Relaxed structures: F-43m BP(100) on Fm-3m NaCl(100)

8 cells of BP(100) on 5 of NaCl(100), with [001] along [01-3]; the film is strained by −3.0% and −3.0% in the plane and +1.7% along its normal. The learned potential PET-MAD placed the film on the substrate, for up to three pairs of terminations. DFT then relaxed up to 6 Å on each side of the interface, with the rest of the substrate held and the rest of the film rigid, and the same atoms of each slab alone.

The interface (80 B, 35 Cl, 35 Na and 80 P atoms), relaxed in r2SCAN+rVV10:
230
Lattice="3.9255 7.8509 0 -7.8509 3.9255 0 0 0 57.6" pbc="T T F"
Cl -1.96 1.96 7.22
Cl -5.885 5.886 7.22
Cl -1.96 5.886 7.22
Cl 1.966 5.886 7.22
Cl -1.96 9.811 7.22
Na -7.848 3.925 7.326
Na -3.922 3.925 7.326
Na 0.003 3.924 7.326
Na -3.922 7.85 7.326
Na 0.003 7.85 7.326
Na -1.952 1.968 10.034
Na -5.877 5.893 10.034
Na -1.952 5.893 10.034
Na 1.974 5.893 10.034
Na -1.952 9.819 10.034
Cl -7.848 3.925 10.065
Cl -3.923 3.925 10.065
Cl 0.002 3.925 10.065
Cl -3.923 7.85 10.065
Cl 0.003 7.85 10.065
Na 0 0 12.832
Cl -1.963 1.963 12.832
Na -3.926 3.925 12.832
Na 0 3.925 12.832
Cl -5.888 5.888 12.832
Cl -1.963 5.888 12.832
Cl 1.963 5.888 12.832
Na -3.925 7.851 12.832
Na 0 7.851 12.832
Cl -1.963 9.814 12.832
Cl 0 0 15.608
Na -1.963 1.963 15.608
Cl -3.926 3.925 15.608
Cl 0 3.925 15.608
Na -5.888 5.888 15.608
Na -1.963 5.888 15.608
Na 1.963 5.888 15.608
Cl -3.925 7.851 15.608
Cl 0 7.851 15.608
Na -1.963 9.814 15.608
Na 0 0 18.383
Cl -1.963 1.963 18.383
Na -3.926 3.925 18.383
Na 0 3.925 18.383
Cl -5.888 5.888 18.383
Cl -1.963 5.888 18.383
Cl 1.963 5.888 18.383
Na -3.925 7.851 18.383
Na 0 7.851 18.383
Cl -1.963 9.814 18.383
Na -1.955 1.95 21.183
Cl -3.937 3.906 21.164
Cl 0.015 3.922 21.17
Na -5.887 5.876 21.21
Na -1.967 5.878 21.181
Na 1.963 5.888 21.201
Cl -3.936 7.85 21.186
Cl 0.002 7.84 21.193
Na -1.963 9.791 21.201
Cl -3.915 11.755 21.187
Cl -1.948 1.932 23.941
Na -3.894 3.871 23.914
Na -0.027 3.934 23.929
Cl -1.972 5.869 23.934
Na -7.84 3.937 23.965
Cl -5.884 5.868 24.043
Na -3.925 7.794 23.962
Na -0.003 7.834 23.999
Cl 1.987 5.866 24.088
Cl -1.987 9.792 24.069
P -0.17 3.318 26.94
P -3.908 4.347 26.939
P 1.739 7.291 26.929
P -1.893 8.229 26.936
B -1.079 2.5 28.328
B -3.004 5.168 28.33
B 0.909 6.436 28.339
B -1.053 9.085 28.339
B 1.008 3.197 28.363
B -5.085 4.468 28.363
B 2.921 7.113 28.352
B -3.085 8.404 28.353
P -2.04 3.834 29.318
P -0.075 7.759 29.333
P -0.972 0.902 29.372
P -5.085 2.833 29.373
P 1.007 4.834 29.371
P -5.964 5.796 29.427
P -3.111 6.765 29.372
P -4.005 9.723 29.404
B -3.528 3.313 30.488
B -0.551 4.355 30.486
B -1.562 7.231 30.496
B 1.408 8.288 30.498
B 0.453 1.319 30.593
B 2.424 5.247 30.592
B -4.533 6.348 30.595
B -2.578 10.271 30.591
P -3.022 1.874 31.675
P -0.069 2.86 31.661
P -4.011 4.807 31.663
P -1.057 5.793 31.675
P 1.897 6.788 31.663
P -2.05 8.73 31.662
P -6.948 3.832 31.776
P -4.983 7.761 31.777
B -1.544 2.368 32.824
B -2.536 5.299 32.824
B 0.421 6.291 32.823
B -0.575 9.228 32.823
B 1.377 3.34 32.86
B -5.458 4.327 32.86
B 3.341 7.266 32.862
B -3.494 8.253 32.862
P -1.058 0.89 33.989
P -4.984 2.852 33.989
P -2.04 3.834 33.989
P 0.904 4.815 33.989
P -5.965 5.796 33.989
P -3.021 6.778 33.989
P -0.077 7.759 33.989
P -4.003 9.722 33.989
B 0.414 1.38 35.14
B -3.512 3.343 35.14
B -0.568 4.324 35.14
B 2.376 5.306 35.14
B -4.493 6.287 35.14
B -1.549 7.268 35.14
B 1.395 8.25 35.14
B -2.531 10.213 35.14
P -3.021 1.871 36.291
P -0.077 2.852 36.291
P -6.947 3.834 36.291
P -4.003 4.815 36.291
P -1.058 5.796 36.291
P 1.886 6.778 36.291
P -4.984 7.759 36.291
P -2.04 8.741 36.291
B -1.549 2.362 37.441
B 1.395 3.343 37.441
B -5.475 4.324 37.441
B -2.531 5.306 37.441
B 0.414 6.287 37.441
B 3.358 7.268 37.441
B -3.512 8.25 37.441
B -0.568 9.231 37.441
P -1.058 0.89 38.592
P -4.984 2.852 38.592
P -2.04 3.834 38.592
P 0.904 4.815 38.592
P -5.965 5.796 38.592
P -3.021 6.778 38.592
P -0.077 7.759 38.592
P -4.003 9.722 38.592
B 0.414 1.38 39.742
B -3.512 3.343 39.742
B -0.568 4.324 39.742
B 2.376 5.306 39.742
B -4.493 6.287 39.742
B -1.549 7.268 39.742
B 1.395 8.25 39.742
B -2.531 10.213 39.742
P -3.021 1.871 40.893
P -0.077 2.852 40.893
P -6.947 3.834 40.893
P -4.003 4.815 40.893
P -1.058 5.796 40.893
P 1.886 6.778 40.893
P -4.984 7.759 40.893
P -2.04 8.741 40.893
B -1.549 2.362 42.044
B 1.395 3.343 42.044
B -5.475 4.324 42.044
B -2.531 5.306 42.044
B 0.414 6.287 42.044
B 3.358 7.268 42.044
B -3.512 8.25 42.044
B -0.568 9.231 42.044
P -1.058 0.89 43.194
P -4.984 2.852 43.194
P -2.04 3.834 43.194
P 0.904 4.815 43.194
P -5.965 5.796 43.194
P -3.021 6.778 43.194
P -0.077 7.759 43.194
P -4.003 9.722 43.194
B 0.414 1.38 44.345
B -3.512 3.343 44.345
B -0.568 4.324 44.345
B 2.376 5.306 44.345
B -4.493 6.287 44.345
B -1.549 7.268 44.345
B 1.395 8.25 44.345
B -2.531 10.213 44.345
P -3.02 1.872 45.519
P -0.077 2.853 45.471
P -6.946 3.834 45.519
P -4.002 4.816 45.471
P -1.058 5.797 45.519
P 1.886 6.779 45.471
P -4.983 7.76 45.519
P -2.039 8.742 45.471
B -1.503 2.378 46.642
B 1.35 3.329 46.641
B -5.429 4.341 46.642
B -2.576 5.292 46.641
B 0.46 6.304 46.642
B 3.312 7.255 46.641
B -3.466 8.266 46.642
B -0.613 9.217 46.641
P -1.059 0.892 47.815
P -4.984 2.855 47.815
P -2.04 3.835 47.814
P 0.904 4.818 47.815
P -5.965 5.798 47.814
P -3.022 6.781 47.815
P -0.077 7.761 47.814
P -4.002 9.724 47.814
B -3.359 2.888 48.816
B -0.721 4.782 48.816
B -7.285 4.851 48.816
B -4.646 6.745 48.816
B -1.397 6.814 48.816
B 1.242 8.708 48.816
B -5.322 8.777 48.816
B -2.683 10.671 48.816
P -3.036 1.87 50.323
P -6.962 3.833 50.323
P -1.074 5.795 50.323
P -4.999 7.758 50.323

The strained slab of F-43m BP(100) alone (80 B and 80 P atoms), relaxed in r2SCAN+rVV10:
160
Lattice="3.9255 7.8509 0 -7.8509 3.9255 0 0 0 38.4" pbc="T T F"
P -0.075 2.839 7.43
P -3.999 4.795 7.429
P 1.889 6.762 7.429
P -2.037 8.722 7.429
B -1.083 2.505 8.967
B 0.931 3.176 8.968
B -5.009 4.468 8.967
B -2.996 5.139 8.967
B 0.88 6.431 8.967
B 2.893 7.102 8.968
B -3.046 8.393 8.967
B -1.032 9.065 8.967
P -1.058 0.878 9.989
P -4.984 2.841 9.989
P -2.039 3.822 9.989
P 0.904 4.804 9.989
P -5.964 5.785 9.99
P -3.022 6.766 9.989
P -0.076 7.748 9.989
P -4.001 9.711 9.99
B 0.428 1.327 11.154
B -3.498 3.29 11.154
B -0.582 4.354 11.154
B 2.39 5.253 11.154
B -4.507 6.317 11.155
B -1.535 7.216 11.153
B 1.382 8.28 11.154
B -2.543 10.242 11.154
P -3.021 1.859 12.335
P -0.077 2.841 12.276
P -6.946 3.821 12.336
P -4.003 4.803 12.276
P -1.058 5.785 12.335
P 1.886 6.767 12.276
P -4.984 7.748 12.336
P -2.039 8.729 12.276
B -1.537 2.354 13.451
B 1.384 3.328 13.451
B -5.463 4.316 13.451
B -2.542 5.29 13.451
B 0.425 6.279 13.451
B 3.347 7.253 13.451
B -3.5 8.242 13.451
B -0.579 9.216 13.451
P -1.059 0.878 14.598
P -4.984 2.841 14.598
P -2.04 3.822 14.598
P 0.904 4.803 14.598
P -5.966 5.785 14.598
P -3.022 6.766 14.598
P -0.077 7.747 14.598
P -4.003 9.71 14.598
B 0.413 1.368 15.749
B -3.512 3.331 15.749
B -0.568 4.312 15.749
B 2.376 5.294 15.749
B -4.494 6.275 15.749
B -1.55 7.257 15.749
B 1.395 8.238 15.749
B -2.531 10.201 15.749
P -3.022 1.859 16.899
P -0.077 2.84 16.899
P -6.947 3.822 16.899
P -4.003 4.803 16.899
P -1.059 5.785 16.899
P 1.885 6.766 16.899
P -4.984 7.747 16.899
P -2.04 8.729 16.899
B -1.55 2.35 18.05
B 1.395 3.331 18.05
B -5.475 4.312 18.05
B -2.531 5.294 18.05
B 0.413 6.275 18.05
B 3.357 7.257 18.05
B -3.512 8.238 18.05
B -0.568 9.219 18.05
P -1.059 0.878 19.201
P -4.984 2.841 19.201
P -2.04 3.822 19.201
P 0.904 4.803 19.201
P -5.966 5.785 19.201
P -3.022 6.766 19.201
P -0.077 7.747 19.201
P -4.003 9.71 19.201
B 0.413 1.368 20.351
B -3.512 3.331 20.351
B -0.568 4.312 20.351
B 2.376 5.294 20.351
B -4.494 6.275 20.351
B -1.55 7.257 20.351
B 1.395 8.238 20.351
B -2.531 10.201 20.351
P -3.022 1.859 21.502
P -0.077 2.84 21.502
P -6.947 3.822 21.502
P -4.003 4.803 21.502
P -1.059 5.785 21.502
P 1.885 6.766 21.502
P -4.984 7.747 21.502
P -2.04 8.729 21.502
B -1.55 2.35 22.652
B 1.395 3.331 22.652
B -5.475 4.312 22.652
B -2.531 5.294 22.652
B 0.413 6.275 22.652
B 3.357 7.257 22.652
B -3.512 8.238 22.652
B -0.568 9.219 22.652
P -1.059 0.878 23.803
P -4.984 2.841 23.803
P -2.04 3.822 23.803
P 0.904 4.803 23.803
P -5.966 5.785 23.803
P -3.022 6.766 23.803
P -0.077 7.747 23.803
P -4.003 9.71 23.803
B 0.413 1.368 24.954
B -3.512 3.331 24.954
B -0.568 4.312 24.954
B 2.376 5.294 24.954
B -4.494 6.275 24.954
B -1.55 7.257 24.954
B 1.395 8.238 24.954
B -2.531 10.201 24.954
P -3.021 1.86 26.128
P -0.077 2.841 26.08
P -6.946 3.822 26.128
P -4.003 4.804 26.08
P -1.058 5.785 26.128
P 1.886 6.767 26.08
P -4.983 7.748 26.128
P -2.04 8.73 26.08
B 1.349 3.317 27.25
B -2.576 5.28 27.25
B 3.312 7.243 27.25
B -0.614 9.206 27.25
B -1.504 2.366 27.25
B -5.429 4.329 27.25
B 0.459 6.292 27.25
B -3.466 8.255 27.25
P -1.059 0.881 28.424
P -4.985 2.843 28.424
P -2.04 3.823 28.422
P 0.903 4.806 28.424
P -5.966 5.786 28.422
P -3.022 6.769 28.424
P -0.077 7.749 28.422
P -4.003 9.712 28.422
B -3.36 2.876 29.424
B -7.285 4.839 29.424
B -0.721 4.771 29.425
B -4.646 6.733 29.425
B -1.397 6.802 29.424
B 1.242 8.696 29.425
B -5.322 8.765 29.424
B -2.684 10.659 29.425
P -3.037 1.858 30.932
P -6.962 3.821 30.932
P -1.074 5.783 30.932
P -5 7.746 30.932

The interface (80 B, 35 Cl, 35 Na and 80 P atoms), relaxed in r2SCAN+rVV10:
230
Lattice="3.9255 7.8509 0 -7.8509 3.9255 0 0 0 56" pbc="T T F"
Cl -1.96 1.96 7.463
Cl -5.885 5.886 7.463
Cl -1.96 5.886 7.463
Cl 1.966 5.886 7.463
Cl -1.96 9.811 7.463
Na -7.848 3.925 7.569
Na -3.922 3.925 7.569
Na 0.003 3.924 7.569
Na -3.922 7.85 7.569
Na 0.003 7.85 7.569
Na -1.952 1.968 10.277
Cl -7.848 3.925 10.309
Cl -3.923 3.925 10.309
Cl 0.002 3.925 10.309
Na -5.877 5.893 10.277
Na -1.952 5.893 10.277
Na 1.974 5.893 10.277
Cl -3.923 7.85 10.309
Cl 0.003 7.85 10.309
Na -1.952 9.819 10.277
Na 0 0 13.076
Cl -1.963 1.963 13.076
Na -3.926 3.925 13.076
Na 0 3.925 13.076
Cl -5.888 5.888 13.076
Cl -1.963 5.888 13.076
Cl 1.963 5.888 13.076
Na -3.925 7.851 13.076
Na 0 7.851 13.076
Cl -1.963 9.814 13.076
Cl 0 0 15.851
Na -1.963 1.963 15.851
Cl -3.926 3.925 15.851
Cl 0 3.925 15.851
Na -5.888 5.888 15.851
Na -1.963 5.888 15.851
Na 1.963 5.888 15.851
Cl -3.925 7.851 15.851
Cl 0 7.851 15.851
Na -1.963 9.814 15.851
Na 0 0 18.627
Cl -1.963 1.963 18.627
Na -3.926 3.925 18.627
Na 0 3.925 18.627
Cl -5.888 5.888 18.627
Cl -1.963 5.888 18.627
Cl 1.963 5.888 18.627
Na -3.925 7.851 18.627
Na 0 7.851 18.627
Cl -1.963 9.814 18.627
Cl 0 0.018 21.442
Na -1.962 1.998 21.384
Cl -3.953 3.973 21.417
Na -5.909 5.896 21.373
Na -1.966 5.904 21.384
Na 1.984 5.914 21.375
Cl 0.027 7.832 21.419
Na -1.966 9.808 21.382
Cl 0.06 3.952 21.501
Cl -3.989 7.858 21.498
Cl -1.936 1.888 24.02
Cl -1.976 5.92 24.029
Cl -1.991 9.948 24.015
Na -3.844 3.855 24.348
Na -0.084 7.974 24.343
Na 0.011 0.041 24.459
Na -0.263 3.988 24.542
Na -3.674 7.867 24.567
Cl 2.034 5.822 24.746
Cl -5.977 6.078 24.748
B -6.682 5.93 26.535
B 2.739 6.001 26.528
B -2.979 4.006 27.219
B -0.976 7.92 27.22
P 0.444 3.514 27.345
P -3.547 5.676 27.339
P -0.428 6.243 27.336
P -4.372 8.424 27.342
P -2.416 2.346 27.434
P -6.389 4.337 27.419
P 2.41 7.577 27.426
P -1.511 9.588 27.434
B 1.958 4.009 28.504
B -0.024 0.076 28.607
B -3.931 2.046 28.643
B -0.954 2.994 28.583
B -4.932 4.957 28.578
B -1.984 5.963 28.559
B 0.957 6.973 28.58
B -2.982 8.944 28.583
P -1.477 4.486 29.727
P 1.474 5.475 29.708
P -5.43 6.46 29.707
P -2.477 7.447 29.726
P -0.493 1.543 29.767
P -4.423 3.524 29.777
P 0.467 8.412 29.778
P -3.46 10.39 29.767
B -1.974 1.054 30.903
B 0.972 2.05 30.894
B -5.906 3.03 30.903
B -2.942 4.005 30.898
B -0.005 4.992 30.869
B 2.925 5.96 30.894
B -3.949 6.942 30.868
B -1.013 7.93 30.898
P -2.465 2.53 32.046
P 0.477 3.521 32.037
P -6.393 4.502 32.046
P -3.448 5.478 32.036
P -0.505 6.457 32.036
P 2.439 7.433 32.047
P -4.432 8.412 32.036
P -1.491 9.405 32.047
B -0.014 0.079 33.188
B -3.94 2.042 33.188
B -0.996 3.023 33.188
B 1.948 4.004 33.188
B -4.921 4.986 33.188
B -1.977 5.967 33.188
B 0.967 6.948 33.188
B -2.959 8.911 33.188
P -0.505 1.551 34.338
P -4.431 3.514 34.338
P -1.487 4.495 34.338
P 1.458 5.476 34.338
P -5.412 6.458 34.338
P -2.468 7.439 34.338
P 0.476 8.42 34.338
P -3.449 10.383 34.338
B -1.977 1.06 35.489
B 0.967 2.042 35.489
B -5.903 3.023 35.489
B -2.958 4.004 35.489
B -0.014 4.986 35.489
B 2.93 5.967 35.489
B -3.94 6.948 35.489
B -0.996 7.93 35.489
P -2.468 2.532 36.64
P 0.476 3.514 36.64
P -6.393 4.495 36.64
P -3.449 5.476 36.64
P -0.505 6.458 36.64
P 2.439 7.439 36.64
P -4.431 8.421 36.64
P -1.487 9.402 36.64
B -0.014 0.079 37.79
B -3.94 2.042 37.79
B -0.996 3.023 37.79
B 1.948 4.004 37.79
B -4.921 4.986 37.79
B -1.977 5.967 37.79
B 0.967 6.948 37.79
B -2.959 8.911 37.79
P -0.505 1.551 38.941
P -4.431 3.514 38.941
P -1.487 4.495 38.941
P 1.458 5.476 38.941
P -5.412 6.458 38.941
P -2.468 7.439 38.941
P 0.476 8.42 38.941
P -3.449 10.383 38.941
B -1.977 1.06 40.092
B 0.967 2.042 40.092
B -5.903 3.023 40.092
B -2.958 4.004 40.092
B -0.014 4.986 40.092
B 2.93 5.967 40.092
B -3.94 6.948 40.092
B -0.996 7.93 40.092
P -2.468 2.532 41.242
P 0.476 3.514 41.242
P -6.393 4.495 41.242
P -3.449 5.476 41.242
P -0.505 6.458 41.242
P 2.439 7.439 41.242
P -4.431 8.421 41.242
P -1.487 9.402 41.242
B -0.014 0.079 42.393
B -3.94 2.042 42.393
B -0.996 3.023 42.393
B 1.948 4.004 42.393
B -4.921 4.986 42.393
B -1.977 5.967 42.393
B 0.967 6.948 42.393
B -2.959 8.911 42.393
P -0.505 1.551 43.543
P -4.431 3.514 43.543
P -1.487 4.495 43.543
P 1.458 5.476 43.543
P -5.412 6.458 43.543
P -2.468 7.439 43.543
P 0.476 8.42 43.543
P -3.449 10.383 43.543
B -1.977 1.06 44.687
B 0.968 2.041 44.695
B -5.903 3.023 44.687
B -2.958 4.004 44.695
B -0.015 4.986 44.687
B 2.93 5.967 44.695
B -3.94 6.948 44.687
B -0.995 7.929 44.695
P -2.466 2.53 45.836
P 0.476 3.517 45.836
P -6.391 4.493 45.836
P -3.45 5.48 45.836
P -0.503 6.455 45.836
P 2.438 7.442 45.836
P -4.428 8.418 45.836
P -1.487 9.405 45.836
B -0.015 0.081 46.997
B -3.94 2.044 46.997
B -0.995 3.021 46.997
B 1.948 4.007 46.997
B -4.92 4.984 46.997
B -1.978 5.97 46.997
B 0.968 6.946 46.997
B -2.957 8.909 46.997
P -0.333 1.609 48.204
P -4.259 3.571 48.204
P -1.655 4.439 48.194
P 1.63 5.534 48.204
P -5.58 6.401 48.194
P -2.296 7.497 48.204
P 0.308 8.364 48.194
P -3.617 10.327 48.194
B -1.977 1.064 48.511
B -5.902 3.026 48.511
B -0.014 4.989 48.511
B -3.94 6.952 48.511

The strained slab of F-43m BP(100) alone (80 B and 80 P atoms), relaxed in r2SCAN+rVV10:
160
Lattice="3.9255 7.8509 0 -7.8509 3.9255 0 0 0 34.56" pbc="T T F"
B 0.966 2.048 6.616
B -2.96 4.011 6.616
B 2.928 5.973 6.616
B -0.997 7.936 6.616
P -2.409 2.363 6.838
P 0.418 3.698 6.84
P -6.335 4.325 6.838
P -3.508 5.66 6.84
P -0.447 6.288 6.838
P 2.38 7.622 6.839
P -4.371 8.251 6.838
P -1.545 9.586 6.839
B -0.015 0.088 8.072
B -3.94 2.051 8.072
B -0.996 3.032 8.072
B 1.948 4.014 8.072
B -4.923 4.995 8.072
B -1.978 5.977 8.072
B 0.966 6.958 8.072
B -2.959 8.921 8.072
P -0.501 1.562 9.232
P -4.426 3.525 9.232
P -1.493 4.503 9.232
P 1.462 5.488 9.232
P -5.418 6.466 9.232
P -2.463 7.451 9.232
P 0.471 8.428 9.232
P -3.455 10.391 9.232
B -1.978 1.069 10.376
B 0.966 2.05 10.383
B -5.903 3.032 10.375
B -2.959 4.013 10.383
B -0.015 4.995 10.375
B 2.929 5.976 10.383
B -3.94 6.957 10.375
B -0.996 7.939 10.383
P -2.468 2.54 11.529
P 0.475 3.524 11.529
P -6.394 4.503 11.529
P -3.45 5.486 11.529
P -0.506 6.466 11.529
P 2.438 7.448 11.529
P -4.431 8.428 11.529
P -1.488 9.412 11.529
B -0.015 0.088 12.675
B -3.941 2.05 12.675
B -0.997 3.032 12.675
B 1.948 4.013 12.675
B -4.922 4.995 12.675
B -1.978 5.976 12.675
B 0.966 6.957 12.675
B -2.959 8.92 12.675
P -0.506 1.56 13.826
P -4.431 3.522 13.826
P -1.487 4.504 13.826
P 1.457 5.485 13.826
P -5.413 6.467 13.826
P -2.469 7.448 13.826
P 0.475 8.429 13.826
P -3.45 10.392 13.826
B -1.978 1.069 14.977
B 0.966 2.05 14.977
B -5.903 3.032 14.977
B -2.959 4.013 14.977
B -0.015 4.995 14.977
B 2.929 5.976 14.977
B -3.941 6.957 14.977
B -0.997 7.939 14.977
P -2.469 2.541 16.127
P 0.475 3.522 16.127
P -6.394 4.504 16.127
P -3.45 5.485 16.127
P -0.506 6.467 16.127
P 2.438 7.448 16.127
P -4.431 8.429 16.127
P -1.487 9.411 16.127
B -0.015 0.088 17.278
B -3.941 2.05 17.278
B -0.997 3.032 17.278
B 1.948 4.013 17.278
B -4.922 4.995 17.278
B -1.978 5.976 17.278
B 0.966 6.957 17.278
B -2.959 8.92 17.278
P -0.506 1.56 18.429
P -4.431 3.522 18.429
P -1.487 4.504 18.429
P 1.457 5.485 18.429
P -5.413 6.467 18.429
P -2.469 7.448 18.429
P 0.475 8.429 18.429
P -3.45 10.392 18.429
B -1.978 1.069 19.579
B 0.966 2.05 19.579
B -5.903 3.032 19.579
B -2.959 4.013 19.579
B -0.015 4.995 19.579
B 2.929 5.976 19.579
B -3.941 6.957 19.579
B -0.997 7.939 19.579
P -2.469 2.541 20.73
P 0.475 3.522 20.73
P -6.394 4.504 20.73
P -3.45 5.485 20.73
P -0.506 6.467 20.73
P 2.438 7.448 20.73
P -4.431 8.429 20.73
P -1.487 9.411 20.73
B -0.015 0.088 21.881
B -3.941 2.05 21.881
B -0.997 3.032 21.881
B 1.948 4.013 21.881
B -4.922 4.995 21.881
B -1.978 5.976 21.881
B 0.966 6.957 21.881
B -2.959 8.92 21.881
P -0.506 1.56 23.031
P -4.431 3.522 23.031
P -1.487 4.504 23.031
P 1.457 5.485 23.031
P -5.413 6.467 23.031
P -2.469 7.448 23.031
P 0.475 8.429 23.031
P -3.45 10.392 23.031
B -1.978 1.069 24.175
B 0.967 2.05 24.182
B -5.904 3.032 24.175
B -2.959 4.013 24.182
B -0.015 4.994 24.175
B 2.93 5.976 24.182
B -3.941 6.957 24.175
B -0.996 7.938 24.182
P -2.466 2.539 25.323
P 0.475 3.526 25.323
P -6.392 4.502 25.323
P -3.451 5.488 25.323
P -0.504 6.464 25.323
P 2.438 7.451 25.323
P -4.429 8.427 25.323
P -1.488 9.414 25.323
B -0.016 0.09 26.484
B -3.941 2.053 26.484
B -0.996 3.03 26.485
B 1.947 4.016 26.484
B -4.921 4.992 26.485
B -1.979 5.978 26.484
B 0.967 6.955 26.485
B -2.958 8.918 26.485
P -0.334 1.617 27.692
P -4.259 3.58 27.692
P -1.655 4.448 27.682
P 1.629 5.543 27.692
P -5.581 6.41 27.682
P -2.297 7.506 27.692
P 0.307 8.373 27.682
P -3.618 10.336 27.682
B -1.978 1.073 27.999
B -5.903 3.035 27.999
B -0.015 4.998 27.999
B -3.94 6.961 27.999
